Relaxed structures from a DFT study of these cases:
- a regular Si-Si bond with added 2 F near the interface of Si4O5N2 on Si(001)
- a regular Si-Si bond near the interface of Si4O5N2 on Si(001)

They can include metastable forms and reference structures, such as a clean host or a free molecule. Learned potentials proposed many of the starting structures, and made any amorphous part.

A periodic cell (F2H6N22O54Si154), relaxed in r2SCAN:
238
Lattice="11.5491 0 0 0 11.5491 0 -0.5436 -0.5228 28.8671" pbc="T T T"
O 10.909 7.294 0.165
O 0.395 11.345 0.295
O 3.306 11.321 0.323
Si 10.301 11.417 0.494
Si 2.195 3.555 0.643
Si 9.296 3.845 0.576
O 5.154 6.021 0.588
Si 4.948 11.249 0.628
Si 4.572 7.53 0.651
Si 5.201 3.284 0.822
Si 9.463 7.445 1.003
Si 2.271 7.584 1.008
Si 1.846 11.347 1.115
Si 9.559 1.786 1.807
O 5.551 8.066 1.84
Si 5.471 5.233 2.034
Si 1.786 5.52 2.008
Si 9.549 9.578 1.955
Si 5.486 1.456 2.13
Si 1.835 1.824 2.223
Si 9.368 5.516 2.231
Si 5.532 9.658 2.287
Si 1.817 9.418 2.373
Si 7.583 1.715 3.258
Si 11.352 1.854 3.404
Si 7.383 5.602 3.417
Si 11.401 5.554 3.417
Si 7.615 9.648 3.386
Si 3.642 5.552 3.493
Si 11.336 9.45 3.506
Si 3.695 1.719 3.622
Si 3.685 9.559 3.736
Si 7.495 3.644 4.727
Si 7.495 7.605 4.7
Si 7.581 -0.071 4.813
Si 11.379 3.7 4.848
Si 11.353 7.491 4.802
Si 11.361 11.442 4.776
Si 3.696 3.68 4.905
Si 3.692 7.502 4.862
Si 3.64 11.443 5.046
Si 9.416 3.699 6.149
Si 9.406 7.523 6.126
Si 9.476 -0.112 6.186
Si 1.745 3.677 6.227
Si 5.641 3.664 6.206
Si 1.732 7.524 6.177
Si 5.634 7.542 6.172
Si 1.666 11.428 6.247
Si 5.657 11.418 6.216
Si 5.647 5.616 7.544
Si 9.419 5.623 7.532
Si 1.706 9.464 7.524
Si 5.612 9.464 7.535
Si 9.443 9.468 7.497
Si 1.725 1.776 7.603
Si 5.629 1.762 7.585
Si 9.458 1.795 7.554
Si 1.744 5.62 7.571
Si 3.682 1.748 8.91
Si 7.546 1.766 8.929
Si 11.364 1.777 8.945
Si 3.698 5.623 8.908
Si 7.534 5.62 8.941
Si 11.353 5.624 8.919
Si 3.647 9.482 8.857
Si 7.532 9.464 8.888
Si 11.355 9.473 8.891
Si 3.662 7.585 10.246
Si -0.176 -0.167 10.288
Si 3.665 -0.179 10.261
Si 7.528 -0.173 10.267
Si -0.174 3.689 10.287
Si 3.688 3.669 10.256
Si 7.526 3.682 10.28
Si -0.175 7.579 10.266
Si 7.535 7.564 10.278
Si 9.441 -0.202 11.637
Si 5.588 -0.141 11.614
Si 1.772 3.649 11.627
Si 9.446 3.633 11.622
Si 5.598 3.694 11.633
Si 1.748 7.549 11.646
Si 9.467 7.577 11.632
Si 5.583 7.654 11.604
Si 1.765 -0.18 11.655
Si 9.509 5.594 12.871
Si 5.528 5.7 12.869
Si 1.736 1.736 13.037
Si 9.391 1.701 12.997
Si 5.554 1.755 13.003
Si 1.751 5.576 12.959
Si 1.81 9.463 13.054
Si 9.469 9.47 13.069
Si 5.673 9.558 13.053
Si 7.525 5.768 14.041
Si -0.242 1.557 14.339
Si -0.181 5.385 14.296
Si 3.665 5.717 14.332
Si 7.462 1.711 14.38
Si 3.662 1.837 14.424
Si -0.129 9.342 14.4
Si 3.771 9.56 14.422
Si 7.581 9.618 14.512
Si 7.278 3.853 15.278
Si 0.005 7.315 15.594
Si 7.614 7.539 15.588
Si 11.151 3.398 15.719
Si 3.733 -0.068 15.815
Si 3.584 3.824 15.755
Si 3.89 7.638 15.761
Si -0.188 11.234 15.805
Si 7.618 -0.023 16.068
Si 9.015 3.831 16.733
Si 5.595 4.468 16.812
Si 9.572 7.058 16.782
Si 5.84 6.827 16.921
Si 1.73 0.122 17.044
H 1.674 1.632 16.965
Si 1.546 3.812 17.013
Si 1.949 7.336 17.014
Si 5.567 -0.034 17.326
F 0.876 5.297 17.279
N 9.287 5.394 17.393
Si 9.685 -0.068 17.483
O 8.278 2.74 17.785
F 2.786 6.335 18.021
O 1.321 8.355 18.131
O 5.328 10.119 18.22
N 5.633 1.351 18.45
O 6.03 3.967 18.35
N 9.783 7.587 18.442
O 10.249 1.092 18.542
O 2.003 3.455 18.53
O 6.278 7 18.497
O 9.494 10.197 18.459
Si 6.879 2.607 18.62
Si 9.646 5.953 18.95
Si 1.824 -0.027 19.421
Si 9.397 8.908 19.433
O 11.03 5.334 19.502
N 3.546 -0.087 19.636
O 3.384 8.699 19.639
Si 4.412 9.955 19.58
Si 1.76 8.489 19.694
Si 4.532 1.326 19.823
Si 7.11 7.069 19.89
N 1.012 1.466 20.035
N 7.801 8.661 20.02
Si 10.832 1.314 20.063
O 7.386 2.336 20.125
Si 1.912 2.996 20.081
N 8.431 5.903 20.128
N 1.17 10.068 20.166
O 1.262 7.129 20.521
N 3.473 2.511 20.63
O 7.565 -0.293 20.802
Si 0.41 5.703 20.775
O 10.367 9.031 20.784
O 5.42 9.72 20.82
O 10.12 2.518 20.89
O 1.339 4.323 20.927
H 6.104 6.863 20.932
O 10.521 0.007 20.954
Si 7.025 9.752 21.07
Si 7.049 1.188 21.245
Si -0.155 10.23 21.242
N 5.372 1.151 21.367
Si 9.003 5.651 21.73
N 10.746 5.888 22.025
H 2.929 0.485 22.13
Si 3.888 1.592 22.112
O 8.626 4.166 22.248
Si 9.248 2.68 22.273
O 7.994 1.658 22.469
O 8.094 6.707 22.556
O 7.326 9.284 22.607
O 0.456 10.412 22.741
Si 7.23 7.83 23.321
O 5.64 7.447 23.369
O 10.19 2.437 23.555
O 3.95 2.046 23.676
H 1.266 4.75 23.733
Si 10.961 6.177 23.714
O 10.804 7.762 24.07
Si 0.988 10.913 24.214
H 7.073 4.394 24.324
N 0.86 5.475 24.31
O 3.223 8.102 24.343
O 2.505 -0.063 24.392
O 9.65 5.55 24.458
O 0.066 0.588 24.712
Si 4.705 7.522 24.689
Si 3.576 1.038 24.94
N 7.837 7.756 24.923
Si 10.47 1.689 24.958
N 7.11 4.958 25.162
N 0.875 9.495 25.156
Si 8.384 6.092 25.317
Si 10.901 8.764 25.348
O 4.908 0.263 25.436
O 4.599 6.032 25.365
O 9.787 9.93 25.426
O 9.184 0.935 25.593
Si 2.197 8.512 25.555
N 5.378 8.621 25.827
O 10.944 2.826 25.989
Si 1.349 5.559 25.966
Si 7.059 8.834 26.04
N 7.269 10.555 26.027
O 3.026 1.952 26.154
Si 5.732 5.149 26.159
O 1.812 7.085 26.224
Si 8.894 11.027 26.238
O 2.478 4.477 26.391
Si 5.932 -0.081 26.663
O 10.868 7.923 26.724
O 2.963 9.388 26.665
N 5.098 3.676 26.789
N 8.867 6.154 26.944
Si 3.403 3.296 27.017
N 0.009 5.27 27.014
Si 4.457 9.103 27.18
O 6.49 1.3 27.303
Si -0.399 3.636 27.361
O 6.29 6.037 27.411
Si 10.454 6.518 27.427
O 7.455 8.382 27.557
O 9.228 11.024 27.829
Si 6.084 2.759 27.922
Si 7.622 6.794 27.947
N 5.106 10.537 27.891
O 0.733 2.831 28.178
O 4.377 7.886 28.223
O 9.915 3.629 28.37
O 7.447 3.446 28.458
H 1.207 7.313 28.522
N 3.194 2.994 28.731

A periodic cell (F2H6N22O54Si154), relaxed in r2SCAN:
238
Lattice="11.5491 0 0 0 11.5491 0 -0.5436 -0.5228 28.8671" pbc="T T T"
O 10.908 7.292 0.166
O 3.306 11.328 0.319
O 0.397 11.354 0.294
Si 10.303 11.418 0.495
Si 9.296 3.842 0.571
O 5.149 6.022 0.588
Si 4.572 7.533 0.65
Si 4.948 11.249 0.624
Si 2.197 3.556 0.654
Si 5.2 3.28 0.826
Si 9.463 7.448 1.004
Si 2.271 7.589 1.008
Si 1.847 11.353 1.114
Si 9.561 1.787 1.808
O 5.552 8.069 1.838
Si 5.472 5.234 2.033
Si 1.791 5.526 2.012
Si 9.552 9.582 1.956
Si 5.488 1.453 2.134
Si 1.838 1.826 2.23
Si 9.374 5.516 2.227
Si 5.534 9.661 2.283
Si 1.819 9.425 2.371
Si 7.585 1.72 3.26
Si 11.354 1.858 3.407
Si 7.387 5.606 3.413
Si 11.404 5.559 3.417
Si 7.616 9.655 3.384
Si 3.646 5.56 3.495
Si 11.34 9.457 3.506
Si 3.698 1.723 3.627
Si 3.688 9.568 3.734
Si 7.497 3.652 4.728
Si 7.498 7.612 4.695
Si 7.584 -0.066 4.815
Si 11.38 3.706 4.85
Si 11.358 7.499 4.799
Si 11.364 11.448 4.779
Si 3.697 3.688 4.906
Si 3.697 7.512 4.862
Si 3.643 11.448 5.049
Si 9.412 7.533 6.12
Si 1.668 -0.112 6.25
Si 9.479 -0.105 6.189
Si 1.746 3.686 6.228
Si 5.641 3.679 6.205
Si 9.417 3.706 6.152
Si 1.736 7.535 6.176
Si 5.639 7.557 6.17
Si 5.66 11.429 6.219
Si 5.648 5.633 7.541
Si 9.424 5.636 7.528
Si 1.711 9.473 7.527
Si 5.618 9.477 7.54
Si 9.45 9.472 7.497
Si 1.724 1.786 7.605
Si 5.625 1.778 7.583
Si 9.458 1.802 7.559
Si 1.746 5.633 7.569
Si 3.68 1.765 8.912
Si 7.539 1.779 8.927
Si 3.699 5.643 8.907
Si 7.537 5.64 8.931
Si 11.356 5.642 8.918
Si 3.652 9.495 8.861
Si 7.543 9.474 8.89
Si 11.36 9.484 8.895
Si 11.366 1.79 8.95
Si -0.173 -0.157 10.293
Si 3.666 -0.162 10.263
Si 7.53 -0.16 10.264
Si -0.172 3.709 10.286
Si 3.688 3.691 10.253
Si 7.531 3.705 10.265
Si -0.171 7.592 10.274
Si 3.66 7.601 10.254
Si 7.532 7.576 10.281
Si 5.592 -0.166 11.612
Si 9.439 -0.153 11.637
Si 1.773 3.686 11.628
Si 5.607 3.705 11.614
Si 9.443 3.668 11.614
Si 9.466 7.603 11.63
Si 5.581 7.651 11.614
Si 1.769 -0.162 11.663
Si 1.749 7.577 11.663
Si 9.504 5.622 12.874
Si 5.517 5.693 12.876
Si 1.759 1.77 13.022
Si 5.617 1.75 12.95
Si 9.424 1.755 13.007
Si 1.756 5.606 12.978
Si 9.429 9.514 13.043
Si 1.809 9.49 13.079
Si 5.632 9.539 13.08
Si 7.516 5.777 14.041
Si 3.736 1.827 14.333
Si -0.186 5.483 14.306
Si -0.204 1.723 14.36
Si 7.489 1.727 14.376
Si 3.666 5.691 14.361
Si -0.183 9.496 14.358
Si 3.749 9.523 14.499
Si 7.554 9.626 14.511
Si 7.329 3.864 15.287
Si -0.179 7.472 15.516
Si 7.514 7.544 15.591
Si 3.666 3.737 15.704
Si -0.202 -0.159 15.78
Si 3.768 -0.006 15.772
Si 11.239 3.57 15.789
Si 3.769 7.558 15.863
Si 7.619 -0.015 16.061
Si 9.057 3.851 16.759
Si 5.626 4.435 16.814
Si 9.465 7.088 16.784
Si 1.67 7.258 16.901
Si 1.776 -0.23 17.004
H 1.729 1.724 16.973
Si 1.738 3.267 16.981
Si 5.772 6.796 16.956
F 1.955 9.649 17.029
F 1.728 5.645 17.155
Si 5.574 -0.032 17.31
N 9.312 5.421 17.412
Si 9.682 -0.029 17.477
O 8.298 2.753 17.79
O 5.327 10.107 18.184
O 6.044 3.946 18.359
N 9.761 7.628 18.418
O 1.274 7.742 18.39
O 9.499 10.228 18.449
O 10.24 1.119 18.546
N 5.651 1.335 18.454
O 6.29 6.964 18.508
Si 6.901 2.59 18.627
O 2.007 3.559 18.568
Si 9.72 6.001 18.954
Si 1.833 -0.053 19.379
Si 9.391 8.935 19.421
O 11.145 5.45 19.482
Si 4.413 9.924 19.544
N 3.554 -0.115 19.62
O 3.399 8.651 19.581
Si 4.544 1.297 19.823
Si 1.795 8.362 19.774
Si 7.148 7.052 19.886
N 1.034 1.452 19.992
N 7.802 8.66 20.006
Si 10.854 1.308 20.056
O 7.408 2.31 20.128
Si 1.927 2.988 20.084
N 8.492 5.911 20.125
N 1.188 9.993 20.101
N 3.486 2.486 20.627
O 7.57 -0.316 20.804
Si 0.455 5.693 20.841
O 1.364 7.102 20.797
O 10.369 9.017 20.767
O 5.414 9.696 20.793
O 10.569 -0.018 20.926
O 10.148 2.5 20.905
H 6.153 6.83 20.935
O 1.336 4.278 20.973
Si 7.015 9.733 21.064
Si 7.061 1.165 21.249
Si -0.119 10.194 21.204
N 5.383 1.127 21.368
Si 9.012 5.631 21.735
N 10.745 5.842 22.045
H 2.944 0.457 22.123
Si 3.897 1.57 22.11
O 8.61 4.144 22.233
Si 9.254 2.667 22.274
O 8.011 1.631 22.47
O 8.097 6.684 22.561
O 7.309 9.259 22.599
O 0.508 10.38 22.698
Si 7.225 7.807 23.318
O 5.637 7.42 23.37
O 10.186 2.45 23.567
O 3.95 2.034 23.671
Si 10.956 6.151 23.728
H 1.252 4.716 23.752
O 10.798 7.738 24.076
Si 0.997 10.892 24.185
H 7.068 4.38 24.337
N 0.858 5.455 24.319
O 3.223 8.091 24.34
O 2.508 -0.074 24.391
O 9.643 5.527 24.471
O 0.057 0.564 24.658
Si 4.702 7.51 24.689
Si 3.576 1.03 24.938
N 7.832 7.745 24.922
Si 10.482 1.676 24.951
N 0.873 9.482 25.139
N 7.103 4.95 25.171
Si 8.379 6.082 25.323
Si 10.9 8.751 25.345
O 4.911 0.261 25.433
O 4.594 6.026 25.377
O 9.786 9.917 25.426
Si 2.195 8.502 25.549
O 9.199 0.926 25.596
N 5.376 8.618 25.822
O 10.984 2.797 25.988
Si 1.348 5.549 25.973
Si 7.057 8.829 26.034
N 7.271 10.552 26.023
O 3.026 1.945 26.152
Si 5.727 5.143 26.168
O 1.809 7.077 26.223
Si 8.898 11.018 26.237
O 2.476 4.468 26.401
Si 5.935 -0.084 26.661
O 10.872 7.915 26.725
O 2.959 9.382 26.659
N 5.095 3.67 26.795
N 8.864 6.152 26.949
Si 3.402 3.286 27.021
N 0.005 5.26 27.018
Si 4.454 9.101 27.174
O 6.493 1.296 27.305
Si -0.395 3.622 27.358
O 6.288 6.034 27.418
Si 10.453 6.511 27.43
O 7.452 8.381 27.553
O 9.227 11.016 27.83
Si 6.081 2.752 27.927
Si 7.62 6.795 27.95
N 5.104 10.535 27.886
O 0.727 2.829 28.197
O 4.376 7.886 28.22
O 9.898 3.607 28.342
O 7.437 3.447 28.47
H 1.207 7.317 28.522
N 3.193 2.987 28.736

A periodic cell (F2H6N22O54Si154), relaxed in r2SCAN:
238
Lattice="11.5491 0 0 0 11.5491 0 -0.5436 -0.5228 28.8671" pbc="T T T"
O 10.908 7.292 0.168
O 3.305 11.327 0.321
O 0.396 11.353 0.296
Si 10.301 11.417 0.496
Si 9.296 3.842 0.574
O 5.148 6.022 0.59
Si 4.946 11.249 0.625
Si 2.197 3.555 0.654
Si 4.57 7.532 0.651
Si 5.2 3.281 0.828
Si 9.463 7.448 1.006
Si 2.27 7.589 1.009
Si 1.846 11.352 1.116
Si 9.559 1.787 1.81
O 5.55 8.07 1.839
Si 5.47 5.235 2.036
Si 1.789 5.526 2.012
Si 9.55 9.581 1.957
Si 5.487 1.453 2.135
Si 1.836 1.826 2.231
Si 9.372 5.516 2.229
Si 5.531 9.662 2.285
Si 1.817 9.424 2.373
Si 7.583 1.72 3.262
Si 11.352 1.858 3.409
Si 7.385 5.607 3.415
Si 11.402 5.559 3.418
Si 7.614 9.655 3.385
Si 3.643 5.56 3.497
Si 11.338 9.457 3.507
Si 3.696 1.724 3.628
Si 3.686 9.568 3.736
Si 7.494 3.652 4.73
Si 7.496 7.612 4.698
Si 7.581 -0.065 4.817
Si 11.356 7.499 4.8
Si 11.361 11.448 4.78
Si 3.695 3.689 4.907
Si 11.378 3.706 4.851
Si 3.694 7.513 4.864
Si 3.64 11.449 5.05
Si 9.409 7.533 6.122
Si 9.476 -0.105 6.191
Si 1.743 3.687 6.23
Si 5.639 3.679 6.206
Si 9.415 3.707 6.154
Si 1.733 7.535 6.177
Si 5.636 7.558 6.172
Si 5.657 11.43 6.221
Si 1.665 -0.112 6.252
Si 5.645 5.633 7.542
Si 9.421 5.636 7.53
Si 1.708 9.474 7.529
Si 5.615 9.478 7.542
Si 9.448 9.473 7.498
Si 1.722 1.787 7.606
Si 5.622 1.779 7.585
Si 9.455 1.802 7.561
Si 1.744 5.633 7.571
Si 3.678 1.765 8.914
Si 7.536 1.78 8.928
Si 3.697 5.643 8.909
Si 7.534 5.641 8.932
Si 11.354 5.642 8.919
Si 3.649 9.496 8.863
Si 7.54 9.475 8.892
Si 11.357 9.485 8.897
Si 11.363 1.79 8.952
Si -0.176 -0.157 10.295
Si 3.663 -0.162 10.265
Si 7.527 -0.16 10.266
Si -0.175 3.709 10.288
Si 3.685 3.691 10.255
Si 7.528 3.705 10.266
Si -0.173 7.592 10.275
Si 3.658 7.601 10.256
Si 7.53 7.576 10.282
Si 5.59 -0.167 11.614
Si 9.436 -0.153 11.639
Si 1.77 3.685 11.63
Si 5.605 3.705 11.616
Si 9.44 3.668 11.615
Si 9.463 7.603 11.632
Si 5.579 7.651 11.615
Si 1.766 -0.163 11.665
Si 1.747 7.577 11.664
Si 9.502 5.622 12.875
Si 5.515 5.693 12.878
Si 5.614 1.75 12.952
Si 1.756 1.77 13.024
Si 9.421 1.755 13.008
Si 1.754 5.606 12.979
Si 9.427 9.514 13.044
Si 1.807 9.489 13.081
Si 5.629 9.539 13.082
Si 7.514 5.777 14.043
Si 3.733 1.826 14.335
Si -0.188 5.483 14.308
Si -0.207 1.723 14.362
Si 7.488 1.727 14.378
Si 3.664 5.691 14.363
Si -0.184 9.496 14.36
Si 3.746 9.522 14.502
Si 7.553 9.626 14.512
Si 7.328 3.863 15.289
Si -0.181 7.472 15.517
Si 7.513 7.543 15.592
Si 3.665 3.736 15.706
Si -0.203 -0.159 15.781
Si 3.766 -0.007 15.775
Si 11.238 3.569 15.791
Si 3.767 7.557 15.866
Si 7.618 -0.015 16.062
Si 9.056 3.851 16.76
Si 5.625 4.434 16.816
Si 9.464 7.088 16.785
Si 1.668 7.256 16.902
Si 1.774 -0.232 17.006
H 1.728 1.722 16.974
Si 1.736 3.265 16.982
Si 5.771 6.794 16.957
F 1.95 9.649 17.03
F 1.726 5.643 17.155
Si 5.573 -0.033 17.312
N 9.312 5.42 17.414
Si 9.681 -0.029 17.478
O 8.298 2.753 17.792
O 5.326 10.106 18.187
O 6.043 3.945 18.362
N 9.761 7.628 18.419
O 1.276 7.74 18.392
O 10.241 1.12 18.547
N 5.65 1.334 18.456
O 6.292 6.963 18.509
O 9.499 10.228 18.45
Si 6.9 2.589 18.628
O 2.006 3.558 18.57
Si 9.72 6.001 18.955
Si 1.833 -0.053 19.381
Si 9.39 8.935 19.422
O 11.145 5.45 19.483
Si 4.412 9.924 19.547
N 3.553 -0.116 19.623
O 3.399 8.65 19.585
Si 4.543 1.296 19.824
Si 1.794 8.362 19.776
Si 7.148 7.051 19.887
N 1.034 1.451 19.993
N 7.801 8.659 20.008
Si 10.854 1.308 20.057
O 7.408 2.309 20.13
Si 1.926 2.987 20.085
N 8.493 5.911 20.126
N 1.186 9.992 20.102
N 3.486 2.486 20.628
O 7.569 -0.317 20.807
Si 0.454 5.693 20.843
O 1.364 7.102 20.799
O 10.368 9.017 20.769
O 5.413 9.695 20.795
O 10.567 -0.019 20.926
O 10.147 2.499 20.906
H 6.152 6.828 20.936
O 1.336 4.278 20.974
Si 7.015 9.732 21.066
Si -0.12 10.194 21.205
Si 7.06 1.165 21.251
N 5.382 1.126 21.37
Si 9.012 5.63 21.737
N 10.745 5.841 22.046
H 2.942 0.459 22.126
Si 3.896 1.571 22.111
O 8.61 4.143 22.235
Si 9.254 2.666 22.275
O 8.011 1.63 22.472
O 8.097 6.683 22.563
O 7.309 9.257 22.601
O 0.507 10.382 22.7
Si 7.226 7.805 23.32
O 5.637 7.418 23.371
O 10.186 2.447 23.568
O 3.95 2.033 23.673
Si 10.956 6.15 23.73
H 1.253 4.718 23.751
O 10.796 7.737 24.077
Si 0.997 10.892 24.187
H 7.07 4.378 24.339
N 0.859 5.455 24.321
O 3.223 8.089 24.341
O 2.508 -0.075 24.392
O 9.643 5.525 24.473
O 0.058 0.563 24.663
Si 4.702 7.508 24.691
Si 3.576 1.029 24.939
N 7.832 7.744 24.923
Si 10.482 1.675 24.953
N 0.872 9.48 25.139
N 7.104 4.948 25.172
Si 8.38 6.08 25.325
Si 10.899 8.75 25.346
O 4.911 0.26 25.435
O 4.594 6.024 25.377
O 9.786 9.915 25.428
Si 2.194 8.501 25.55
O 9.197 0.925 25.597
N 5.375 8.616 25.823
O 10.98 2.797 25.99
Si 1.349 5.548 25.974
Si 7.057 8.828 26.036
N 7.27 10.55 26.024
O 3.026 1.944 26.154
Si 5.728 5.142 26.169
O 1.81 7.076 26.225
Si 8.897 11.017 26.239
O 2.476 4.468 26.402
Si 5.934 -0.085 26.662
O 10.872 7.914 26.726
O 2.958 9.381 26.659
N 5.096 3.668 26.796
Si 3.402 3.285 27.022
N 0.005 5.259 27.02
N 8.865 6.151 26.951
Si 4.453 9.1 27.175
O 6.492 1.295 27.307
Si -0.395 3.621 27.36
O 6.288 6.032 27.419
Si 10.454 6.51 27.431
O 7.451 8.38 27.555
O 9.226 11.015 27.831
Si 6.081 2.751 27.928
N 5.103 10.534 27.887
Si 7.62 6.793 27.952
O 0.729 2.827 28.195
O 4.375 7.885 28.221
O 9.901 3.607 28.348
O 7.438 3.446 28.469
H 1.205 7.318 28.524
N 3.193 2.986 28.737

A periodic cell (F2H6N22O54Si154), relaxed in r2SCAN:
238
Lattice="11.5491 0 0 0 11.5491 0 -0.5436 -0.5228 28.8671" pbc="T T T"
O 10.91 7.29 0.168
O 3.306 11.33 0.322
O 0.397 11.356 0.297
Si 10.302 11.418 0.497
Si 9.297 3.842 0.573
O 5.15 6.021 0.592
Si 4.947 11.246 0.63
Si 2.199 3.559 0.663
Si 4.57 7.531 0.653
Si 5.203 3.281 0.833
Si 9.465 7.447 1.005
Si 2.27 7.59 1.008
Si 1.847 11.356 1.116
Si 9.56 1.788 1.81
O 5.548 8.068 1.842
Si 5.472 5.237 2.038
Si 1.788 5.53 2.014
Si 9.55 9.582 1.954
Si 5.487 1.453 2.138
Si 1.837 1.828 2.234
Si 9.374 5.516 2.228
Si 5.529 9.66 2.288
Si 1.817 9.425 2.37
Si 7.584 1.723 3.262
Si 11.351 1.862 3.408
Si 7.387 5.61 3.414
Si 11.402 5.562 3.417
Si 7.615 9.657 3.382
Si 3.643 5.564 3.496
Si 11.337 9.46 3.504
Si 3.697 1.727 3.629
Si 3.682 9.57 3.735
Si 7.494 3.656 4.728
Si 7.497 7.615 4.694
Si 7.581 -0.063 4.813
Si 11.356 7.501 4.797
Si 11.36 11.45 4.776
Si 3.693 3.694 4.906
Si 11.377 3.71 4.85
Si 3.692 7.515 4.861
Si 3.637 11.451 5.047
Si 9.41 7.537 6.117
Si 1.662 -0.108 6.247
Si 9.475 -0.103 6.186
Si 1.742 3.692 6.228
Si 5.638 3.687 6.203
Si 9.414 3.713 6.151
Si 1.731 7.539 6.175
Si 5.634 7.562 6.165
Si 5.654 11.434 6.213
Si 5.644 5.642 7.539
Si 9.419 5.643 7.528
Si 1.705 9.479 7.524
Si 5.611 9.483 7.532
Si 9.447 9.475 7.493
Si 1.72 1.791 7.601
Si 5.618 1.783 7.573
Si 9.456 1.806 7.551
Si 1.742 5.639 7.569
Si 3.676 1.768 8.906
Si 7.533 1.786 8.909
Si 11.361 1.793 8.945
Si 11.351 5.65 8.917
Si 3.695 5.651 8.906
Si 7.532 5.656 8.931
Si 3.647 9.5 8.855
Si 7.535 9.479 8.877
Si 11.355 9.49 8.892
Si 7.523 -0.153 10.24
Si 3.686 3.694 10.245
Si 7.521 3.71 10.245
Si -0.174 -0.15 10.29
Si 3.664 -0.159 10.257
Si -0.175 3.713 10.278
Si -0.177 7.601 10.273
Si 3.655 7.611 10.252
Si 7.519 7.594 10.284
Si 5.597 -0.168 11.595
Si 9.425 -0.146 11.616
Si 1.771 3.687 11.619
Si 5.606 3.708 11.603
Si 9.431 3.681 11.591
Si 9.456 7.641 11.628
Si 5.567 7.664 11.622
Si 1.77 -0.168 11.659
Si 1.745 7.588 11.659
Si 9.469 5.642 12.836
Si 5.625 1.745 12.929
Si 5.497 5.69 12.867
Si 1.777 1.77 13.01
Si 9.397 1.765 12.977
Si 1.757 5.609 12.962
Si 1.808 9.491 13.087
Si 5.622 9.561 13.088
Si 9.434 9.553 13.055
Si 7.497 5.793 14.03
Si -0.21 5.551 14.247
Si -0.213 1.665 14.307
Si 3.761 1.784 14.327
Si 7.483 1.725 14.377
Si 3.652 5.693 14.363
Si -0.177 9.517 14.374
Si 3.743 9.506 14.512
Si 7.551 9.632 14.515
Si 7.263 3.873 15.259
Si -0.183 7.488 15.512
Si 10.994 3.578 15.556
Si 7.52 7.544 15.595
Si 3.684 3.712 15.677
Si -0.148 -0.139 15.823
Si 3.732 -0.04 15.805
Si 3.792 7.542 15.854
Si 7.621 -0.013 16.072
H 0.58 3.571 16.692
Si 8.96 3.877 16.751
Si 5.606 4.445 16.823
Si 9.474 7.088 16.773
F 1.765 9.282 16.796
Si 5.777 6.801 16.949
Si 1.683 7.511 16.884
Si 1.775 0.431 17.044
F 1.724 5.804 16.985
Si 2.03 2.859 17.106
Si 5.561 -0.036 17.324
N 9.322 5.412 17.412
Si 9.704 -0.011 17.496
O 8.276 2.745 17.783
O 5.326 10.103 18.198
O 6.035 3.941 18.361
N 9.763 7.626 18.41
N 5.637 1.331 18.475
O 6.299 6.964 18.503
O 1.274 7.655 18.465
O 9.514 10.237 18.453
O 10.263 1.137 18.57
Si 6.885 2.582 18.637
O 2.169 3.467 18.606
Si 9.734 6.001 18.953
Si 1.845 -0.04 19.391
Si 9.403 8.935 19.415
O 11.154 5.453 19.494
N 3.558 -0.122 19.646
O 3.396 8.654 19.609
Si 4.415 9.917 19.56
Si 1.79 8.355 19.792
Si 4.554 1.28 19.864
Si 7.158 7.052 19.879
N 7.814 8.659 20.003
Si 10.863 1.319 20.091
N 1.042 1.46 20.063
O 7.412 2.303 20.131
N 8.502 5.91 20.122
N 1.182 10.011 20.077
Si 1.963 2.973 20.154
N 3.51 2.463 20.703
O 7.595 -0.323 20.802
O 10.38 9.018 20.762
O 5.429 9.693 20.8
O 10.562 -0.013 20.946
O 10.15 2.515 20.925
Si 0.463 5.711 20.851
H 6.163 6.83 20.93
O 1.358 7.127 20.867
O 1.36 4.296 20.965
Si 7.031 9.728 21.064
Si -0.114 10.2 21.198
Si 7.084 1.153 21.256
N 5.411 1.098 21.396
Si 9.015 5.629 21.735
N 10.745 5.83 22.052
H 3.006 0.4 22.171
Si 3.933 1.533 22.158
O 8.597 4.147 22.241
Si 9.255 2.678 22.291
O 8.026 1.625 22.478
O 8.102 6.684 22.562
O 7.323 9.257 22.601
O 0.529 10.372 22.69
Si 7.231 7.805 23.321
O 5.641 7.422 23.372
O 10.184 2.468 23.586
O 3.966 2.02 23.709
H 1.278 4.741 23.744
Si 10.955 6.146 23.732
O 10.792 7.734 24.076
Si 0.997 10.884 24.183
H 7.068 4.38 24.336
N 0.859 5.454 24.326
O 3.225 8.088 24.344
O 2.502 -0.077 24.416
O 9.646 5.52 24.479
O 0.047 0.553 24.642
Si 4.706 7.507 24.691
N 7.835 7.741 24.926
Si 3.574 1.017 24.968
Si 10.484 1.672 24.957
N 0.872 9.474 25.138
N 7.105 4.945 25.174
Si 8.38 6.077 25.328
Si 10.898 8.745 25.346
O 4.596 6.021 25.375
O 9.787 9.912 25.43
O 4.908 0.244 25.455
O 9.199 0.923 25.601
Si 2.196 8.498 25.552
N 5.378 8.614 25.826
O 10.998 2.78 26
Si 1.351 5.546 25.978
Si 7.059 8.824 26.039
N 7.273 10.547 26.03
O 3.024 1.935 26.18
Si 5.728 5.139 26.17
O 1.815 7.073 26.231
Si 8.9 11.014 26.24
O 2.478 4.464 26.405
Si 5.939 -0.092 26.675
O 10.873 7.909 26.725
O 2.96 9.381 26.661
N 5.096 3.666 26.799
Si 3.402 3.285 27.033
N 0.006 5.255 27.021
N 8.864 6.146 26.954
Si 4.454 9.097 27.177
O 6.494 1.291 27.315
Si -0.391 3.616 27.364
O 6.288 6.03 27.42
Si 10.454 6.506 27.432
O 7.453 8.376 27.557
O 9.228 11.014 27.833
Si 6.082 2.75 27.932
N 5.108 10.526 27.897
Si 7.62 6.79 27.954
O 0.731 2.829 28.207
O 4.374 7.881 28.222
O 9.899 3.602 28.343
O 7.438 3.447 28.471
H 1.205 7.317 28.522
N 3.195 2.992 28.748
